Relaxed surfaces of CsNb3O8 (Cmcm)

Miller indices refer to the conventional cell with roughly a = 3.8 Å, b = 22.6 Å, c = 9.2 Å. A slab's termination, or an adsorbate's site, needn't be the most stable one. Unless it was free, the lattice is the bulk crystal's, which may come from another functional.

A (010) slab (2 Cs, 6 Nb and 16 O atoms), relaxed in r2SCAN:
24
Lattice="3.811 0 0 0 9.167 0 0 0 27.1663" pbc="T T F"
Cs 0 2.292 8.561
O 1.906 0.486 9.714
O 1.906 4.098 9.714
O 1.906 6.875 10.199
Nb 1.906 5.175 11.101
Nb 1.906 8.575 11.101
O 0 5.449 11.667
O 0 8.302 11.667
O 1.906 0.882 12.561
O 1.906 3.702 12.561
O 1.906 6.875 12.898
Nb 0 6.875 13.467
Nb 1.906 2.292 13.7
O 0 2.292 14.269
O 0 5.465 14.605
O 0 8.285 14.605
O 1.906 0.865 15.499
O 1.906 3.718 15.499
Nb 0 0.592 16.065
Nb 0 3.992 16.065
O 0 2.292 16.967
O 0 5.069 17.453
O 0 8.681 17.453
Cs 1.906 6.875 18.606

A (010) slab with OH added as an adsorbate (4 Cs, 1 H, 12 Nb and 33 O atoms, net moment 1 μB), relaxed in r2SCAN with the first 24 atoms held:
50
Lattice="7.622 0 0 0 9.167 0 0 0 27.1663" pbc="T T F"
Cs 0 2.292 7.311
Cs 3.811 2.292 7.311
O 1.906 0.486 8.464
O 5.717 0.486 8.464
O 1.906 4.098 8.464
O 5.717 4.098 8.464
O 1.906 6.875 8.949
O 5.717 6.875 8.949
Nb 1.906 5.175 9.851
Nb 5.717 5.175 9.851
Nb 1.906 8.575 9.851
Nb 5.717 8.575 9.851
O 0 5.449 10.417
O 3.811 5.449 10.417
O 0 8.302 10.417
O 3.811 8.302 10.417
O 1.906 0.882 11.311
O 5.717 0.882 11.311
O 1.906 3.702 11.311
O 5.717 3.702 11.311
O 1.906 6.875 11.648
O 5.717 6.875 11.648
Nb 0 6.875 12.217
Nb 3.811 6.875 12.217
Nb 1.906 2.292 12.452
Nb 5.716 2.292 12.453
O 0 2.292 13.012
O 3.811 2.291 13.012
O 0 5.461 13.349
O 0 8.289 13.35
O 3.811 5.462 13.352
O 3.811 8.288 13.352
O 1.906 0.862 14.26
O 5.716 0.862 14.26
O 1.906 3.721 14.259
O 5.716 3.72 14.259
Nb 0 0.575 14.826
Nb 3.811 0.575 14.828
Nb 0 4.007 14.825
Nb 3.811 4.009 14.828
O 0 2.291 15.711
O 3.811 2.292 15.711
O 3.812 5.076 16.21
O 7.621 5.083 16.2
O -0.001 8.666 16.202
O 3.812 8.675 16.21
Cs 1.895 6.875 17.524
Cs 5.727 6.875 17.526
O 7.618 6.825 20.073
H 0.004 6.752 21.037

A (010) slab with OH added as an adsorbate (4 Cs, 1 H, 12 Nb and 33 O atoms, net moment 1 μB), relaxed in r2SCAN with the first 24 atoms held:
50
Lattice="7.622 0 0 0 9.167 0 0 0 27.1663" pbc="T T F"
Cs 0 2.292 7.311
Cs 3.811 2.292 7.311
O 1.906 0.486 8.464
O 5.717 0.486 8.464
O 1.906 4.098 8.464
O 5.717 4.098 8.464
O 1.906 6.875 8.949
O 5.717 6.875 8.949
Nb 1.906 5.175 9.851
Nb 5.717 5.175 9.851
Nb 1.906 8.575 9.851
Nb 5.717 8.575 9.851
O 0 5.449 10.417
O 3.811 5.449 10.417
O 0 8.302 10.417
O 3.811 8.302 10.417
O 1.906 0.882 11.311
O 5.717 0.882 11.311
O 1.906 3.702 11.311
O 5.717 3.702 11.311
O 1.906 6.875 11.648
O 5.717 6.875 11.648
Nb 0 6.875 12.217
Nb 3.811 6.875 12.217
Nb 1.902 2.292 12.451
Nb 5.72 2.292 12.451
O 0 2.299 13.012
O 3.811 2.283 13.032
O 0 8.29 13.348
O 3.811 8.307 13.329
O 0 5.464 13.356
O 3.811 5.481 13.377
O 1.905 0.873 14.239
O 5.717 0.873 14.239
O 1.912 3.72 14.262
O 5.71 3.72 14.262
Nb 0 0.592 14.817
Nb 3.811 0.606 14.778
Nb 0 4.007 14.83
Nb 3.811 4 14.835
O 0 2.293 15.713
O 3.811 2.268 15.747
O 3.811 8.642 16.144
O -0.001 5.081 16.211
O 3.811 5.063 16.223
O 0 8.677 16.192
Cs 1.911 6.927 17.477
Cs 5.711 6.927 17.479
H 3.808 1.012 17.8
O 3.805 0.192 18.324

A (010) slab with OH added as an adsorbate (4 Cs, 1 H, 12 Nb and 33 O atoms, net moment 1 μB), relaxed in HSE06+D4 with the first 24 atoms held:
50
Lattice="7.622 0 0 0 9.167 0 0 0 27.1663" pbc="T T F"
Cs 0 2.292 7.311
Cs 3.811 2.292 7.311
O 1.906 0.486 8.464
O 5.717 0.486 8.464
O 1.906 4.098 8.464
O 5.717 4.098 8.464
O 1.906 6.875 8.949
O 5.717 6.875 8.949
Nb 1.906 5.175 9.851
Nb 5.717 5.175 9.851
Nb 1.906 8.575 9.851
Nb 5.717 8.575 9.851
O 0 5.449 10.417
O 3.811 5.449 10.417
O 0 8.302 10.417
O 3.811 8.302 10.417
O 1.906 0.882 11.311
O 5.717 0.882 11.311
O 1.906 3.702 11.311
O 5.717 3.702 11.311
O 1.906 6.875 11.648
O 5.717 6.875 11.648
Nb 0 6.875 12.217
Nb 3.811 6.875 12.217
Nb 1.902 2.293 12.429
Nb 5.72 2.292 12.429
O 0 2.299 12.976
O 3.811 2.288 12.996
O 0 5.474 13.341
O 0 8.28 13.334
O 3.81 8.303 13.305
O 3.811 5.494 13.366
O 1.903 0.878 14.195
O 5.718 0.877 14.197
O 1.911 3.716 14.22
O 5.71 3.716 14.221
Nb 3.811 0.61 14.722
Nb 0 0.609 14.763
Nb -0.001 3.995 14.778
Nb 3.811 3.981 14.786
O 0.001 2.296 15.657
O 3.81 2.27 15.696
O 0 5.062 16.148
O 0.003 8.705 16.13
O 3.808 8.675 16.077
O 3.81 5.037 16.162
Cs 1.91 6.931 17.349
Cs 5.708 6.941 17.354
H 3.811 1.298 17.565
O 3.816 0.608 18.257
